Relaxed structures from a DFT study of Zn on Pt's site in Pt (Fm-3m)

They can include metastable forms and reference structures, such as a clean host or a free molecule. Learned potentials proposed many of the starting structures, and made any amorphous part.

A periodic cell (Pt107Zn), relaxed in PBEsol:
108
Lattice="0 0 11.7532 11.7532 0 0 0 11.7532 0" pbc="T T T"
Pt 5.895 0.003 1.934
Pt 9.771 0.003 1.936
Pt 7.833 1.942 1.935
Pt 3.925 1.955 1.948
Pt 11.742 1.956 1.949
Pt 5.881 3.911 1.949
Pt 9.786 3.912 1.948
Pt 5.881 7.847 1.949
Pt 9.786 7.848 1.949
Pt 3.925 9.804 1.948
Pt 7.833 9.817 1.936
Pt 11.741 9.805 1.949
Pt 1.957 0.003 1.959
Pt 1.956 3.918 1.958
Pt 3.918 5.879 1.958
Pt 7.833 5.879 1.959
Pt 11.748 5.881 1.958
Pt 1.956 7.842 1.958
Pt 0.003 0.004 3.919
Pt 3.91 0.003 3.919
Pt 7.832 0.003 3.917
Pt 1.957 1.965 3.911
Pt 5.881 1.955 3.905
Pt 9.785 1.956 3.905
Pt 3.919 3.917 3.91
Pt 7.833 3.926 3.92
Pt 11.746 3.917 3.91
Pt 1.956 5.88 3.914
Pt 5.871 5.879 3.911
Pt 9.794 5.88 3.911
Pt 3.919 7.842 3.91
Pt 7.833 7.834 3.919
Pt 11.746 7.844 3.91
Pt 1.957 9.795 3.911
Pt 5.88 9.804 3.904
Pt 9.785 9.805 3.905
Pt 1.957 0.004 5.873
Pt 5.87 0.003 5.874
Pt 9.796 0.004 5.873
Pt 3.918 1.965 5.873
Pt 7.833 1.966 5.874
Pt 11.748 1.966 5.873
Pt 1.956 3.921 5.873
Pt 5.871 3.918 5.873
Pt 9.794 3.919 5.873
Pt 3.915 5.88 5.873
Pt 7.833 5.88 5.873
Pt 11.75 5.88 5.873
Pt 1.956 7.839 5.873
Pt 5.871 7.842 5.873
Pt 9.794 7.842 5.873
Pt 3.918 9.795 5.873
Pt 7.832 9.794 5.873
Pt 11.748 9.796 5.872
Pt 0.004 0.004 7.826
Pt 3.91 0.003 7.827
Pt 7.833 0.003 7.829
Pt 1.957 1.965 7.834
Pt 5.881 1.955 7.841
Pt 9.786 1.956 7.841
Pt 3.92 3.917 7.836
Pt 7.833 3.926 7.827
Pt 11.747 3.917 7.836
Pt 1.956 5.88 7.832
Pt 5.872 5.88 7.834
Pt 9.795 5.88 7.835
Pt 3.919 7.842 7.836
Pt 7.833 7.834 7.826
Pt 11.747 7.843 7.836
Pt 1.957 9.795 7.835
Pt 5.881 9.803 7.841
Pt 9.786 9.804 7.84
Pt 1.957 0.003 9.786
Pt 5.895 0.002 9.812
Pt 9.773 0.003 9.81
Pt 7.833 1.942 9.811
Pt 3.926 1.955 9.798
Pt 11.743 1.956 9.797
Pt 1.958 3.918 9.788
Pt 5.881 3.912 9.797
Pt 9.786 3.912 9.797
Pt 3.918 5.88 9.788
Pt 7.834 5.88 9.786
Pt 11.749 5.88 9.788
Pt 1.957 7.842 9.788
Pt 5.881 7.847 9.797
Pt 9.786 7.848 9.797
Pt 3.925 9.804 9.797
Pt 7.834 9.816 9.811
Pt 11.742 9.805 9.797
Pt 0.001 0.004 11.75
Pt 3.913 0.003 11.749
Zn 7.833 0.002 11.749
Pt 5.895 1.942 11.75
Pt 9.773 1.942 11.75
Pt 1.957 1.966 11.75
Pt 0.004 3.926 11.749
Pt 3.911 3.926 11.75
Pt 7.834 3.924 11.749
Pt 1.957 5.88 11.749
Pt 5.871 5.879 11.75
Pt 9.797 5.88 11.749
Pt 0.003 7.834 11.749
Pt 3.91 7.833 11.75
Pt 7.834 7.835 11.75
Pt 1.957 9.794 11.75
Pt 5.895 9.816 11.75
Pt 9.772 9.818 11.75

A periodic cell (Pt107Zn, net moment 24 μB), relaxed in r2SCAN:
108
Lattice="0 0 11.821 11.821 0 0 0 11.821 0" pbc="T T T"
Pt 0.006 0 0
Pt 3.934 0 0
Zn 7.881 0 0
Pt 5.935 1.946 0
Pt 9.827 1.946 0
Pt 1.97 1.975 0
Pt 7.881 3.947 0
Pt 0.01 3.95 0
Pt 3.931 3.95 0
Pt 1.97 5.91 0
Pt 5.905 5.91 0
Pt 9.856 5.91 0
Pt 0.01 7.871 0
Pt 3.931 7.871 0
Pt 7.881 7.874 0
Pt 1.97 9.846 0
Pt 5.935 9.875 0
Pt 9.827 9.875 0
Pt 5.935 0 1.946
Pt 9.827 0 1.946
Pt 7.881 1.946 1.946
Pt 7.881 9.875 1.946
Pt 1.97 0 1.975
Pt 3.952 1.961 1.961
Pt 11.809 1.961 1.961
Pt 1.97 3.937 1.975
Pt 5.92 3.928 1.961
Pt 9.841 3.928 1.961
Pt 3.944 5.91 1.975
Pt 7.881 5.91 1.975
Pt 11.817 5.91 1.975
Pt 1.97 7.884 1.975
Pt 5.92 7.893 1.961
Pt 9.841 7.893 1.961
Pt 3.952 9.86 1.961
Pt 11.809 9.86 1.961
Pt 7.881 0 3.947
Pt 1.97 1.975 3.937
Pt 5.92 1.961 3.928
Pt 9.841 1.961 3.928
Pt 3.948 3.933 3.933
Pt 11.813 3.933 3.933
Pt 1.97 5.91 3.941
Pt 5.906 5.91 3.937
Pt 9.856 5.91 3.937
Pt 3.948 7.888 3.933
Pt 11.813 7.888 3.933
Pt 1.97 9.846 3.937
Pt 5.92 9.86 3.928
Pt 9.841 9.86 3.928
Pt 0.01 0 3.95
Pt 3.931 0 3.95
Pt 7.881 3.95 3.95
Pt 7.881 7.871 3.95
Pt 1.97 0 5.91
Pt 5.905 0 5.91
Pt 9.856 0 5.91
Pt 3.944 1.975 5.91
Pt 7.881 1.975 5.91
Pt 11.817 1.975 5.91
Pt 1.97 3.941 5.91
Pt 5.906 3.937 5.91
Pt 9.856 3.937 5.91
Pt 0 5.91 5.91
Pt 3.94 5.91 5.91
Pt 7.881 5.91 5.91
Pt 1.97 7.88 5.91
Pt 5.906 7.884 5.91
Pt 9.856 7.884 5.91
Pt 3.944 9.846 5.91
Pt 7.881 9.846 5.91
Pt 11.817 9.846 5.91
Pt 0.01 0 7.871
Pt 3.931 0 7.871
Pt 7.881 0 7.874
Pt 1.97 1.975 7.884
Pt 5.92 1.961 7.893
Pt 9.841 1.961 7.893
Pt 3.948 3.933 7.888
Pt 11.813 3.933 7.888
Pt 7.881 3.95 7.871
Pt 1.97 5.91 7.88
Pt 5.906 5.91 7.884
Pt 9.856 5.91 7.884
Pt 3.948 7.888 7.888
Pt 7.881 7.871 7.871
Pt 11.813 7.888 7.888
Pt 1.97 9.846 7.884
Pt 5.92 9.86 7.893
Pt 9.841 9.86 7.893
Pt 1.97 0 9.846
Pt 1.97 3.937 9.846
Pt 3.944 5.91 9.846
Pt 7.881 5.91 9.846
Pt 11.817 5.91 9.846
Pt 1.97 7.884 9.846
Pt 5.935 0 9.875
Pt 9.827 0 9.875
Pt 7.881 1.946 9.875
Pt 3.952 1.961 9.86
Pt 11.809 1.961 9.86
Pt 5.92 3.928 9.86
Pt 9.841 3.928 9.86
Pt 5.92 7.893 9.86
Pt 9.841 7.893 9.86
Pt 3.952 9.86 9.86
Pt 7.881 9.875 9.875
Pt 11.809 9.86 9.86
